Relaxed structures from a DFT study of As on Al's site at the intrinsic stacking fault on (111) in AlAs (F-43m)

They can include metastable forms and reference structures, such as a clean host or a free molecule. Learned potentials proposed many of the starting structures, and made any amorphous part.

A guest at one site (Al95As97), relaxed in r2SCAN:
192
Lattice="12.0466 -6.9551 0 0 13.9102 0 0 0 26.2534" pbc="T T T"
As 12.045 -6.954 2.443
As 6.02 -3.476 2.442
As 10.038 -3.477 2.445
As 4.013 0.001 2.443
As 8.028 0.002 2.442
As 12.045 0 2.442
As 2.006 3.479 2.443
As 6.02 3.478 2.445
As 10.038 3.479 2.442
As 4.013 6.955 2.442
As 8.03 6.957 2.442
As 2.006 10.436 2.445
Al 8.028 -4.635 3.259
Al 2.006 -1.156 3.264
Al 6.021 -1.158 3.261
Al 10.036 -1.157 3.259
Al 0 2.319 3.264
Al 4.012 2.319 3.264
Al 8.03 2.32 3.259
Al 12.045 2.318 3.259
Al 2.006 5.797 3.261
Al 6.023 5.798 3.259
Al 10.037 5.797 3.262
Al 4.013 9.273 3.259
As 8.027 -4.634 5.717
As 2.006 -1.155 5.723
As 6.02 -1.157 5.72
As 10.034 -1.157 5.717
As 0.001 2.318 5.723
As 4.011 2.318 5.723
As 8.032 2.322 5.717
As 12.045 2.316 5.717
As 2.006 5.795 5.72
As 6.025 5.798 5.717
As 10.039 5.798 5.72
As 4.013 9.271 5.717
Al 10.034 -5.791 6.533
Al 8.028 -2.316 6.538
Al 12.04 -2.317 6.533
Al 6.024 1.164 6.533
Al 10.037 1.16 6.538
Al 4.018 4.638 6.533
Al 8.031 4.639 6.539
Al 2.006 8.113 6.539
Al 6.022 8.115 6.538
Al 0 11.589 6.533
Al 4.012 11.589 6.533
Al 2.006 1.16 6.554
As 10.03 -5.789 8.989
As 8.026 -2.316 8.997
As 12.036 -2.314 8.989
As 2.006 1.16 9.022
As 6.029 1.166 8.989
As 10.037 1.16 8.995
As 4.023 4.641 8.989
As 8.033 4.64 8.997
As 2.006 8.111 8.997
As 6.021 8.115 8.995
As 0 11.583 8.99
As 4.012 11.583 8.989
Al 10.034 -3.475 9.82
Al 4.032 -0.009 9.802
Al 8.03 0.002 9.823
Al 12.043 0.001 9.823
Al 2.006 3.5 9.802
Al 6.025 3.48 9.82
Al 10.038 3.477 9.823
Al 12.027 6.946 9.802
Al 4.015 6.956 9.823
Al 8.029 6.958 9.823
Al 2.006 10.43 9.82
Al 6.021 10.432 9.823
As 10.036 -3.476 12.289
As 4.14 -0.073 12.251
As 8.047 -0.003 12.289
As 12.039 0.019 12.289
As 6.022 3.479 12.289
As 10.025 3.466 12.289
As 2.006 3.625 12.25
As 11.919 6.883 12.251
As 4.019 6.974 12.289
As 8.012 6.953 12.289
As 2.006 10.432 12.289
As 6.034 10.42 12.289
Al 8.028 -2.317 13.116
Al 12.022 -2.288 13.122
As 2.006 1.16 13.101
Al 6.058 1.165 13.122
Al 10.037 1.161 13.119
Al 8.03 4.639 13.116
Al 12.031 4.604 13.123
Al 4.036 4.667 13.122
Al 2.005 8.114 13.115
Al 6.022 8.116 13.119
Al 10.001 8.121 13.122
Al 4.027 11.558 13.123
As 8.028 -2.317 15.584
As 12.04 -2.313 15.586
As 6.028 1.161 15.586
As 10.037 1.16 15.587
As 4.018 4.642 15.586
As 8.03 4.638 15.584
As 12.043 4.632 15.586
As 2.006 8.114 15.584
As 6.021 8.115 15.587
As 10.031 8.117 15.586
As 4.016 11.587 15.586
As 2.006 1.16 15.704
Al 6.025 -3.479 16.408
Al 10.035 -3.475 16.406
Al 4.036 -0.012 16.414
Al 8.033 0 16.408
Al 12.044 0.005 16.408
Al 2.006 3.504 16.414
Al 6.024 3.48 16.407
Al 10.034 3.476 16.408
Al 12.022 6.943 16.414
Al 4.014 6.96 16.408
Al 8.026 6.955 16.408
Al 2.006 10.431 16.407
As 6.023 -3.477 18.866
As 10.036 -3.476 18.864
As 4.02 -0.003 18.871
As 8.03 0 18.866
As 12.045 0.003 18.866
As 2.005 3.487 18.871
As 6.021 3.479 18.864
As 10.035 3.478 18.866
As 4.013 6.958 18.866
As 8.027 6.955 18.866
As 12.037 6.952 18.871
As 2.005 10.433 18.864
Al 8.029 -4.637 19.684
Al 12.044 -4.635 19.681
Al 2.005 -1.158 19.681
Al 6.027 -1.161 19.691
Al 10.038 -1.158 19.684
Al 4.014 2.32 19.681
Al 8.028 2.318 19.684
Al 12.044 2.321 19.684
Al 2.006 5.804 19.691
Al 6.02 5.797 19.684
Al 10.031 5.794 19.691
Al 4.014 9.276 19.684
As 8.029 -4.636 22.143
As 12.044 -4.636 22.14
As 2.005 -1.158 22.14
As 6.023 -1.159 22.148
As 10.037 -1.158 22.142
As 4.013 2.32 22.14
As 8.028 2.319 22.143
As 12.044 2.32 22.143
As 2.005 5.8 22.148
As 6.02 5.797 22.143
As 10.034 5.796 22.148
As 4.013 9.276 22.143
Al 10.037 -5.795 22.961
Al 4.013 -2.317 22.961
Al 8.031 -2.318 22.963
Al 12.044 -2.318 22.961
Al 2.005 1.16 22.96
Al 6.02 1.161 22.961
Al 10.036 1.16 22.961
Al 4.013 4.638 22.961
Al 8.026 4.637 22.963
Al 12.045 4.638 22.961
Al 2.005 8.118 22.963
Al 6.021 8.116 22.961
As 10.037 -5.794 25.419
As 4.013 -2.317 25.419
As 8.03 -2.318 25.421
As 12.044 -2.318 25.419
As 2.005 1.161 25.418
As 6.02 1.161 25.419
As 10.036 1.161 25.419
As 4.013 4.637 25.419
As 8.027 4.637 25.421
As 12.045 4.638 25.419
As 2.005 8.117 25.421
As 6.021 8.116 25.419
Al 12.045 -6.954 26.238
Al 6.021 -3.476 26.237
Al 10.038 -3.477 26.24
Al 4.013 0.002 26.238
Al 8.028 0.001 26.237
Al 12.044 0.001 26.237
Al 2.006 3.479 26.238
Al 6.02 3.478 26.24
Al 10.037 3.479 26.237
Al 4.013 6.956 26.237
Al 8.029 6.957 26.237
Al 2.005 10.435 26.24

A guest at one site (Al95As97), relaxed in r2SCAN:
192
Lattice="12.0466 -6.9551 0 0 13.9102 0 0 0 26.2534" pbc="T T T"
As 6.019 -3.475 2.434
As 10.041 -3.479 2.439
As 0.002 -0.001 2.442
As 4.018 -0.001 2.439
As 8.034 -0.001 2.443
As 2.011 3.476 2.439
As 6.033 3.48 2.434
As 10.042 3.476 2.439
As 0.002 6.946 2.434
As 4.018 6.954 2.443
As 8.034 6.954 2.439
As 2.01 10.431 2.439
Al 8.026 -4.634 3.247
Al 4.026 2.321 3.246
Al 0.003 9.263 3.246
Al 2.011 -1.161 3.258
Al 6.024 -1.159 3.259
Al 10.041 -1.162 3.259
Al 0.003 2.318 3.258
Al 8.035 2.318 3.259
Al 2.011 5.793 3.259
Al 6.027 5.796 3.259
Al 10.041 5.794 3.258
Al 4.016 9.273 3.259
As 8.022 -4.631 5.702
As 2.012 -1.161 5.719
As 6.024 -1.159 5.719
As 10.041 -1.163 5.719
As 0.003 2.319 5.719
As 4.03 2.324 5.701
As 8.036 2.318 5.719
As 2.011 5.792 5.719
As 6.027 5.796 5.719
As 10.04 5.794 5.719
As 0.002 9.258 5.701
As 4.016 9.273 5.719
Al 10.029 -5.79 6.51
Al 4.019 -2.32 6.54
Al 8.032 -2.319 6.538
Al 2.023 1.165 6.51
Al 6.028 1.159 6.538
Al 10.042 1.156 6.538
Al 0.003 4.637 6.54
Al 4.02 4.636 6.538
Al 8.032 4.635 6.54
Al 2.01 8.111 6.538
Al 6.024 8.114 6.538
Al 0.003 11.576 6.51
As 9.925 -5.73 8.953
As 4.018 -2.32 9
As 8.022 -2.309 8.997
As 10.038 1.142 8.997
As 2.126 1.225 8.953
As 6.041 1.163 8.997
As 0.003 4.636 9
As 4.03 4.646 8.997
As 8.034 4.635 9
As 2.013 8.098 8.997
As 6.011 8.118 8.997
As 0.002 11.457 8.953
Al 6.025 -3.478 9.828
Al 10.029 -3.45 9.832
As 0.003 -0.001 9.825
Al 4.049 -0.005 9.831
Al 8.033 -0.002 9.826
Al 2.022 3.505 9.831
Al 6.026 3.477 9.828
Al 10.023 3.451 9.831
Al 0.003 6.953 9.828
Al 4.018 6.954 9.826
Al 8.003 6.95 9.831
Al 2.029 10.407 9.831
As 6.026 -3.479 12.295
As 10.04 -3.476 12.296
As 4.021 -0.002 12.295
As 8.033 -0.001 12.293
As 2.011 3.479 12.296
As 6.026 3.476 12.295
As 10.039 3.474 12.295
As 0.002 6.954 12.295
As 4.018 6.954 12.293
As 8.031 6.953 12.296
As 2.012 10.429 12.295
As 0.002 -0.001 12.449
Al 10.021 -5.786 13.142
Al 4.019 -2.32 13.124
Al 8.032 -2.317 13.121
Al 2.03 1.17 13.141
Al 6.028 1.158 13.121
Al 10.04 1.156 13.121
Al 0.002 4.636 13.124
Al 4.019 4.638 13.121
Al 8.032 4.635 13.124
Al 2.011 8.111 13.121
Al 6.023 8.113 13.121
Al 0.002 11.567 13.141
As 10.03 -5.791 15.604
As 4.016 -2.319 15.59
As 8.031 -2.318 15.588
As 2.022 1.165 15.604
As 6.028 1.159 15.588
As 10.041 1.155 15.587
As 0.002 4.633 15.59
As 4.02 4.637 15.588
As 8.035 4.637 15.59
As 2.01 8.11 15.588
As 6.023 8.114 15.587
As 0.002 11.577 15.604
Al 6.024 -3.478 16.406
Al 10.038 -3.473 16.414
Al 0.003 -0.001 16.392
Al 4.025 -0.001 16.414
Al 8.034 -0.001 16.406
Al 2.014 3.482 16.414
Al 6.027 3.477 16.406
Al 10.038 3.47 16.414
Al 0.003 6.952 16.406
Al 4.018 6.954 16.406
Al 8.027 6.954 16.414
Al 2.013 10.425 16.414
As 6.026 -3.479 18.864
As 10.041 -3.476 18.87
As 0.002 -0.001 18.855
As 4.02 -0.003 18.87
As 8.033 -0.001 18.864
As 2.01 3.479 18.87
As 6.025 3.476 18.864
As 10.039 3.475 18.87
As 0.002 6.954 18.864
As 4.018 6.954 18.864
As 8.031 6.952 18.87
As 2.013 10.43 18.87
Al 8.033 -4.638 19.684
Al 2.008 -1.159 19.68
Al 6.028 -1.162 19.685
Al 10.041 -1.158 19.685
Al 0.002 2.315 19.68
Al 4.018 2.317 19.684
Al 8.031 2.316 19.685
Al 2.01 5.797 19.685
Al 6.024 5.793 19.685
Al 10.043 5.796 19.68
Al 0.002 9.272 19.684
Al 4.02 9.271 19.685
As 8.033 -4.638 22.142
As 2.009 -1.16 22.139
As 6.027 -1.161 22.142
As 10.041 -1.159 22.142
As 0.002 2.316 22.139
As 4.018 2.317 22.142
As 8.033 2.316 22.142
As 2.01 5.796 22.142
As 6.025 5.794 22.142
As 10.042 5.795 22.139
As 0.002 9.272 22.142
As 4.019 9.271 22.142
Al 10.042 -5.798 22.959
Al 4.017 -2.319 22.956
Al 8.034 -2.32 22.96
Al 2.01 1.158 22.959
Al 6.025 1.157 22.96
Al 10.041 1.158 22.96
Al 0.002 4.634 22.956
Al 4.017 4.635 22.96
Al 8.035 4.636 22.956
Al 2.011 8.114 22.96
Al 6.026 8.112 22.96
Al 0.002 11.591 22.959
As 10.042 -5.798 25.417
As 4.016 -2.319 25.413
As 8.033 -2.32 25.418
As 2.01 1.158 25.417
As 6.026 1.158 25.418
As 10.041 1.158 25.418
As 0.002 4.633 25.413
As 4.018 4.636 25.418
As 8.036 4.637 25.413
As 2.01 8.113 25.418
As 6.026 8.113 25.418
As 0.002 11.591 25.417
Al 6.023 -3.477 26.231
Al 10.042 -3.479 26.234
Al 0.002 -0.001 26.236
Al 4.018 -0.002 26.234
Al 8.034 -0.001 26.237
Al 2.01 3.476 26.234
Al 6.029 3.478 26.231
Al 10.041 3.477 26.234
Al 0.002 6.95 26.231
Al 4.018 6.954 26.237
Al 8.034 6.954 26.234
Al 2.01 10.432 26.234

A guest at one site (Al95As97), relaxed in r2SCAN:
192
Lattice="12.0466 -6.9551 0 0 13.9102 0 0 0 26.2534" pbc="T T T"
As 6.027 -3.48 2.447
As 10.041 -3.479 2.445
As 0.002 -0.001 2.444
As 4.017 -0.001 2.445
As 8.033 -0.001 2.442
As 2.01 3.476 2.446
As 6.024 3.475 2.447
As 10.042 3.477 2.446
As 0.002 6.956 2.447
As 4.018 6.954 2.442
As 8.034 6.954 2.445
As 2.01 10.432 2.446
Al 8.035 -4.639 3.266
Al 2.01 -1.16 3.264
Al 6.026 -1.16 3.262
Al 10.041 -1.16 3.262
Al 0.002 2.316 3.264
Al 4.017 2.316 3.266
Al 8.033 2.317 3.262
Al 2.011 5.795 3.262
Al 6.025 5.795 3.262
Al 10.042 5.795 3.264
Al 0.002 9.274 3.266
Al 4.018 9.272 3.262
As 8.035 -4.639 5.724
As 2.01 -1.16 5.723
As 6.026 -1.16 5.719
As 10.04 -1.16 5.719
As 0.002 2.317 5.723
As 4.016 2.316 5.724
As 8.034 2.316 5.719
As 2.011 5.795 5.719
As 6.025 5.795 5.719
As 10.042 5.795 5.723
As 0.002 9.274 5.724
As 4.018 9.271 5.719
Al 10.043 -5.798 6.544
Al 4.019 -2.321 6.536
Al 8.033 -2.319 6.539
Al 2.009 1.157 6.544
Al 6.026 1.158 6.539
Al 10.041 1.157 6.539
Al 0.002 4.637 6.536
Al 4.019 4.636 6.539
Al 8.032 4.635 6.536
Al 2.01 8.112 6.538
Al 6.025 8.113 6.539
Al 0.002 11.592 6.544
As 10.043 -5.798 9.003
As 4.02 -2.321 8.992
As 8.032 -2.319 8.996
As 2.009 1.157 9.003
As 6.027 1.158 8.996
As 10.041 1.156 8.996
As 0.002 4.638 8.992
As 4.019 4.636 8.996
As 8.031 4.634 8.992
As 2.011 8.111 8.996
As 6.024 8.113 8.996
As 0.003 11.592 9.003
Al 6.027 -3.479 9.823
Al 10.042 -3.475 9.817
Al 0.002 -0.001 9.839
Al 4.021 -0.004 9.817
Al 8.034 -0.001 9.823
Al 2.01 3.48 9.817
Al 6.025 3.476 9.823
Al 10.038 3.475 9.817
Al 0.003 6.955 9.823
Al 4.018 6.954 9.823
Al 8.031 6.951 9.817
Al 2.014 10.43 9.817
As 6.029 -3.481 12.29
As 10.043 -3.469 12.281
As 0.002 -0.002 12.315
As 4.026 -0.008 12.281
As 8.034 -0.001 12.288
As 2.008 3.486 12.282
As 6.022 3.474 12.29
As 10.032 3.472 12.281
As 8.025 6.947 12.281
As 0.003 6.958 12.29
As 4.018 6.953 12.288
As 2.02 10.427 12.281
Al 10.023 -5.787 13.093
Al 4.022 -2.322 13.113
Al 8.034 -2.318 13.115
Al 2.029 1.168 13.093
Al 6.027 1.156 13.115
Al 10.04 1.157 13.115
Al 0.002 4.639 13.113
Al 4.017 4.637 13.115
Al 8.03 4.633 13.113
Al 2.012 8.113 13.115
Al 6.025 8.111 13.115
Al 0.003 11.569 13.093
As 9.91 -5.722 15.539
As 2.141 1.233 15.539
As 0.003 11.439 15.539
As 4.02 -2.321 15.581
As 8.022 -2.306 15.581
As 10.036 1.14 15.582
As 6.044 1.161 15.581
As 0.003 4.637 15.581
As 4.03 4.648 15.581
As 8.032 4.634 15.581
As 2.017 8.095 15.581
As 6.008 8.117 15.582
Al 6.027 -3.48 16.401
Al 10.029 -3.445 16.407
As 0.002 -0.001 16.384
Al 4.054 -0.007 16.406
Al 8.034 -0.002 16.405
Al 10.018 3.448 16.407
Al 2.023 3.51 16.407
Al 6.025 3.475 16.401
Al 7.998 6.948 16.407
Al 0.003 6.955 16.401
Al 4.018 6.953 16.405
Al 2.034 10.403 16.406
As 6.025 -3.479 18.861
As 10.038 -3.474 18.864
As 4.024 -0.001 18.864
As 8.034 -0.001 18.866
As 2.014 3.481 18.864
As 6.026 3.476 18.862
As 10.039 3.471 18.864
As 0.003 6.953 18.862
As 4.018 6.954 18.866
As 8.028 6.954 18.864
As 2.013 10.426 18.864
As 0.002 -0.001 18.973
Al 8.031 -4.637 19.683
Al 2.032 -1.173 19.694
Al 6.029 -1.162 19.686
Al 10.041 -1.156 19.687
Al 0.003 2.343 19.695
Al 4.021 2.318 19.683
Al 8.03 2.315 19.687
Al 2.011 5.799 19.687
Al 6.022 5.793 19.687
Al 10.019 5.782 19.695
Al 0.003 9.27 19.683
Al 4.021 9.27 19.686
As 8.034 -4.638 22.142
As 6.027 -1.162 22.145
As 10.042 -1.159 22.145
As 4.018 2.317 22.142
As 8.032 2.317 22.145
As 2.01 5.796 22.145
As 6.025 5.793 22.145
As 0.003 9.272 22.142
As 4.02 9.272 22.145
As 2.017 -1.164 22.151
As 0.003 2.325 22.152
As 10.035 5.791 22.152
Al 10.041 -5.797 22.961
Al 4.023 -2.323 22.971
Al 8.035 -2.32 22.963
Al 2.011 1.158 22.961
Al 6.025 1.157 22.963
Al 10.041 1.159 22.963
Al 0.003 4.641 22.971
Al 4.017 4.635 22.963
Al 8.029 4.633 22.971
Al 2.011 8.114 22.963
Al 6.027 8.112 22.963
Al 0.003 11.59 22.961
As 10.041 -5.797 25.42
As 4.021 -2.321 25.427
As 8.034 -2.32 25.421
As 2.01 1.158 25.42
As 6.025 1.157 25.421
As 10.041 1.159 25.421
As 0.002 4.639 25.427
As 4.017 4.635 25.421
As 8.031 4.634 25.428
As 2.01 8.114 25.421
As 6.027 8.113 25.421
As 0.002 11.59 25.42
Al 6.028 -3.48 26.242
Al 10.042 -3.479 26.241
Al 0.002 -0.001 26.238
Al 4.018 -0.001 26.241
Al 8.034 -0.001 26.238
Al 2.01 3.476 26.241
Al 6.023 3.475 26.242
Al 10.042 3.477 26.241
Al 0.003 6.957 26.242
Al 4.018 6.954 26.238
Al 8.034 6.954 26.241
Al 2.01 10.432 26.241

A guest at one site (Al95As97), relaxed in r2SCAN:
192
Lattice="12.0466 -6.9551 0 0 13.9102 0 0 0 26.2534" pbc="T T T"
Al 4.038 -0.013 0.013
Al 2.01 3.5 0.013
Al 12.028 6.942 0.013
As 6.028 -3.479 2.448
As 10.042 -3.479 2.445
As 8.035 -0.003 2.448
As 6.025 3.476 2.445
As 10.039 3.476 2.448
As 0.003 6.956 2.448
As 4.017 6.956 2.448
As 8.032 6.952 2.448
As 2.01 10.432 2.445
As 4.029 -0.008 2.467
As 2.01 3.49 2.467
As 12.038 6.947 2.467
Al 8.035 -4.639 3.265
Al 2.01 -1.161 3.268
Al 6.035 -1.165 3.28
Al 10.043 -1.16 3.265
Al 0.002 2.318 3.268
Al 4.019 2.318 3.268
Al 8.032 2.316 3.265
Al 2.01 5.805 3.28
Al 6.024 5.795 3.265
Al 10.032 5.79 3.28
Al 0.002 9.274 3.265
Al 4.019 9.274 3.265
As 8.034 -4.639 5.724
As 2.01 -1.161 5.726
As 6.031 -1.163 5.735
As 10.042 -1.161 5.724
As 0.002 2.318 5.726
As 4.019 2.318 5.726
As 8.033 2.317 5.724
As 2.01 5.8 5.735
As 6.025 5.794 5.724
As 10.036 5.792 5.735
As 0.002 9.273 5.724
As 4.018 9.273 5.724
Al 10.041 -5.797 6.544
Al 4.018 -2.32 6.544
Al 8.038 -2.322 6.547
Al 2.01 1.158 6.542
Al 6.026 1.158 6.544
Al 10.041 1.158 6.541
Al 0.003 4.636 6.544
Al 4.018 4.636 6.544
Al 8.029 4.633 6.547
Al 2.01 8.118 6.547
Al 6.026 8.113 6.541
Al 0.002 11.591 6.544
As 10.041 -5.797 9.002
As 4.018 -2.32 9.002
As 8.035 -2.321 9.004
As 2.01 1.158 9
As 6.026 1.158 9.002
As 10.041 1.158 8.998
As 0.002 4.635 9.002
As 4.018 4.635 9.002
As 8.032 4.634 9.004
As 2.01 8.115 9.004
As 6.026 8.113 8.998
As 0.003 11.591 9.002
Al 6.026 -3.479 9.824
Al 10.042 -3.479 9.828
Al 0.003 -0.001 9.825
Al 4.018 -0.001 9.825
Al 8.034 -0.001 9.824
Al 2.01 3.476 9.825
Al 6.025 3.476 9.828
Al 10.042 3.476 9.824
Al 0.002 6.954 9.824
Al 4.019 6.954 9.824
Al 8.033 6.954 9.824
Al 2.01 10.433 9.828
As 10.041 -3.479 12.293
As 0.003 -0.001 12.29
As 4.018 -0.001 12.29
As 8.034 0 12.289
As 2.01 3.476 12.29
As 6.026 3.476 12.293
As 10.042 3.475 12.289
As 0.001 6.953 12.289
As 4.02 6.954 12.289
As 8.033 6.955 12.289
As 2.01 10.431 12.293
As 6.025 10.43 12.289
Al 10.041 -5.798 13.114
Al 4.019 -2.32 13.114
Al 8.031 -2.318 13.11
Al 2.01 1.158 13.115
Al 6.026 1.157 13.114
Al 10.041 1.158 13.116
Al 0.003 4.636 13.114
Al 4.018 4.636 13.114
Al 8.036 4.637 13.11
Al 2.01 8.11 13.11
Al 6.026 8.113 13.116
Al 0.002 11.591 13.114
As 10.041 -5.796 15.579
As 4.018 -2.32 15.579
As 8.027 -2.316 15.574
As 2.01 1.158 15.582
As 6.026 1.159 15.579
As 10.041 1.158 15.582
As 0.002 4.635 15.579
As 4.019 4.635 15.579
As 8.041 4.64 15.574
As 2.01 8.105 15.574
As 6.026 8.113 15.582
As 0.003 11.59 15.579
Al 6.024 -3.478 16.399
Al 10.034 -3.474 16.386
Al 0.001 -0.002 16.396
Al 4.019 -0.002 16.396
Al 8.033 0 16.399
Al 2.01 3.478 16.396
Al 6.034 3.481 16.386
Al 10.043 3.477 16.399
Al 0.002 6.952 16.399
Al 4.019 6.952 16.399
Al 8.035 6.955 16.399
Al 2.011 10.422 16.386
As 10.03 -3.472 18.841
As 6.038 3.483 18.84
As 2.01 10.417 18.84
As 6.024 -3.479 18.858
As 4.02 -0.002 18.855
As 8.033 0 18.858
As 2.01 3.478 18.855
As 10.043 3.476 18.858
As 0.002 6.952 18.858
As 4.019 6.952 18.858
As 8.035 6.955 18.858
As 0.001 13.908 18.855
Al 12.038 -4.631 19.646
Al 4.03 2.324 19.646
Al 2.01 12.736 19.646
Al 8.033 -4.637 19.677
Al 6.027 -1.161 19.678
Al 10.04 -1.16 19.677
Al 8.035 2.318 19.677
Al 2.01 5.796 19.678
Al 6.028 5.795 19.677
Al 10.04 5.794 19.678
Al 0.003 9.271 19.677
Al 4.018 9.271 19.677
As 11.933 -4.571 22.087
As 6.027 -1.161 22.139
As 10.031 -1.151 22.138
As 8.048 2.321 22.138
As 4.134 2.385 22.087
As 2.01 5.796 22.139
As 6.037 5.805 22.138
As 10.041 5.794 22.138
As -0.001 9.258 22.138
As 4.022 9.258 22.138
As 8.02 9.277 22.138
As 2.01 12.616 22.087
Al 8.034 -2.319 22.96
Al 12.04 -2.292 22.963
As 2.011 1.158 22.963
Al 6.054 1.153 22.963
Al 10.041 1.158 22.961
Al 8.034 4.635 22.96
Al 12.03 4.613 22.963
Al 4.028 4.663 22.963
Al 2.011 8.113 22.96
Al 6.026 8.113 22.961
Al 10.013 8.108 22.963
Al 4.037 11.568 22.963
As 10.039 -5.798 25.422
As 4.019 -2.321 25.421
As 8.033 -2.319 25.42
As 6.027 1.158 25.421
As 10.041 1.158 25.422
As 0.002 4.637 25.422
As 4.018 4.637 25.421
As 8.034 4.636 25.42
As 2.01 8.113 25.42
As 6.026 8.113 25.422
As 0.001 11.589 25.421
As 2.01 1.158 25.577
Al 6.027 -3.48 26.242
Al 10.04 -3.478 26.24
Al 8.035 -0.002 26.242
Al 6.027 3.477 26.24
Al 10.04 3.475 26.242
Al 0.002 6.956 26.242
Al 4.018 6.956 26.242
Al 8.032 6.953 26.242
Al 2.01 10.43 26.24

A guest at one site (Al95As97), relaxed in r2SCAN:
192
Lattice="12.0466 -6.9551 0 0 13.9102 0 0 0 26.2534" pbc="T T T"
As 6.025 -3.478 2.445
As 10.04 -3.477 2.447
As 4.019 -0.001 2.447
As 8.033 -0.001 2.447
As 2.01 3.479 2.447
As 6.026 3.477 2.445
As 10.04 3.476 2.447
As 0.002 6.954 2.445
As 4.018 6.955 2.447
As 8.031 6.954 2.447
As 2.011 10.431 2.447
As 0.002 -0.001 2.603
Al 8.032 -4.637 3.266
Al 2.03 -1.172 3.292
Al 6.027 -1.16 3.267
Al 10.04 -1.158 3.267
Al 0.002 2.342 3.292
Al 4.019 2.318 3.266
Al 8.032 2.317 3.267
Al 2.01 5.797 3.267
Al 6.024 5.795 3.267
Al 10.02 5.784 3.292
Al 0.002 9.272 3.266
Al 4.019 9.272 3.267
As 8.034 -4.638 5.725
As 2.021 -1.166 5.746
As 6.027 -1.161 5.727
As 10.042 -1.158 5.727
As 0.002 2.331 5.746
As 4.017 2.318 5.725
As 8.031 2.318 5.727
As 2.009 5.797 5.727
As 6.024 5.794 5.727
As 10.029 5.789 5.746
As 0.002 9.273 5.725
As 4.02 9.273 5.727
Al 10.04 -5.796 6.547
Al 8.035 -2.319 6.544
Al 2.011 1.159 6.547
Al 6.025 1.157 6.544
Al 10.04 1.16 6.544
Al 4.016 4.636 6.544
Al 2.011 8.115 6.544
Al 6.026 8.112 6.544
Al 0.002 11.591 6.547
Al 4.027 -2.324 6.558
Al 0.002 4.647 6.558
Al 8.024 4.631 6.558
As 10.04 -5.796 9.004
As 4.022 -2.322 9.013
As 8.034 -2.319 9.002
As 2.01 1.159 9.004
As 6.025 1.158 9.002
As 10.041 1.159 9.002
As 0.002 4.642 9.013
As 4.017 4.636 9.002
As 8.028 4.633 9.013
As 2.01 8.115 9.002
As 6.026 8.113 9.002
As 0.002 11.591 9.004
Al 6.03 -3.48 9.832
Al 10.041 -3.478 9.829
Al 0.002 0 9.827
Al 4.018 -0.001 9.829
Al 8.033 -0.001 9.827
Al 2.01 3.478 9.829
Al 6.021 3.475 9.832
Al 10.041 3.477 9.829
Al 0.002 6.959 9.832
Al 4.018 6.955 9.827
Al 8.033 6.954 9.829
Al 2.01 10.432 9.829
As 6.027 -3.479 12.296
As 10.04 -3.478 12.294
As 0.002 -0.001 12.293
As 4.018 0 12.294
As 8.033 -0.001 12.292
As 2.01 3.477 12.294
As 6.023 3.476 12.296
As 10.041 3.477 12.294
As 0.002 6.957 12.296
As 4.017 6.955 12.292
As 8.033 6.955 12.294
As 2.009 10.432 12.294
Al 10.041 -5.797 13.118
Al 4.017 -2.319 13.114
Al 8.034 -2.318 13.118
Al 2.009 1.158 13.118
Al 6.025 1.157 13.118
Al 10.04 1.159 13.118
Al 0.002 4.636 13.114
Al 4.017 4.637 13.118
Al 8.033 4.636 13.114
Al 2.011 8.114 13.118
Al 6.025 8.113 13.118
Al 0.002 11.592 13.118
As 10.041 -5.797 15.583
As 4.016 -2.318 15.579
As 8.033 -2.318 15.584
As 2.01 1.159 15.583
As 6.026 1.158 15.584
As 10.04 1.158 15.584
As 0.002 4.634 15.579
As 4.018 4.637 15.584
As 8.035 4.637 15.579
As 2.01 8.113 15.584
As 6.025 8.114 15.584
As 0.002 11.591 15.583
Al 6.022 -3.476 16.396
Al 10.041 -3.478 16.399
Al 0.002 0 16.401
Al 4.018 -0.001 16.399
Al 8.033 0 16.402
Al 2.01 3.477 16.399
Al 6.028 3.479 16.396
Al 10.041 3.477 16.399
Al 0.002 6.951 16.396
Al 4.018 6.955 16.402
Al 8.033 6.954 16.399
Al 2.01 10.432 16.399
As 6.018 -3.474 18.852
As 10.04 -3.478 18.856
As 0.002 -0.001 18.859
As 4.018 0 18.856
As 8.033 -0.001 18.861
As 2.011 3.477 18.856
As 6.032 3.481 18.852
As 10.041 3.476 18.856
As 0.002 6.947 18.852
As 4.018 6.955 18.861
As 8.033 6.955 18.856
As 2.009 10.431 18.856
Al 8.025 -4.633 19.664
Al 2.011 -1.16 19.674
Al 6.024 -1.158 19.677
Al 10.041 -1.161 19.677
Al 0.002 2.319 19.674
Al 4.026 2.322 19.664
Al 8.035 2.318 19.677
Al 2.01 5.794 19.677
Al 6.027 5.797 19.677
Al 10.04 5.795 19.674
Al 0.002 9.264 19.664
Al 4.016 9.273 19.677
As 8.021 -4.63 22.119
As 2.011 -1.161 22.134
As 6.024 -1.158 22.137
As 10.04 -1.161 22.137
As 0.002 2.32 22.134
As 4.03 2.325 22.119
As 8.035 2.318 22.137
As 2.01 5.794 22.137
As 6.026 5.797 22.137
As 10.039 5.794 22.134
As 0.002 9.259 22.119
As 4.016 9.273 22.137
Al 10.029 -5.79 22.924
Al 2.022 1.166 22.924
Al 0.002 11.578 22.924
Al 4.019 -2.319 22.957
Al 8.032 -2.318 22.956
Al 6.027 1.16 22.956
Al 10.041 1.157 22.956
Al 0.002 4.637 22.957
Al 4.019 4.637 22.956
Al 8.032 4.636 22.957
Al 2.01 8.112 22.956
Al 6.024 8.115 22.956
As 9.925 -5.729 25.366
As 4.018 -2.319 25.418
As 8.022 -2.309 25.416
As 10.038 1.144 25.417
As 2.126 1.226 25.365
As 6.039 1.163 25.417
As 0.002 4.637 25.418
As 4.028 4.646 25.417
As 8.033 4.636 25.418
As 2.013 8.1 25.416
As 6.011 8.118 25.417
As 0.002 11.457 25.366
Al 6.026 -3.478 26.239
Al 10.031 -3.451 26.242
As 0.002 0 26.242
Al 4.046 -0.006 26.242
Al 8.033 -0.001 26.24
Al 2.02 3.504 26.242
Al 6.025 3.477 26.239
Al 10.022 3.455 26.242
Al 8.005 6.95 26.242
Al 0.002 6.955 26.239
Al 4.017 6.954 26.24
Al 2.028 10.41 26.242
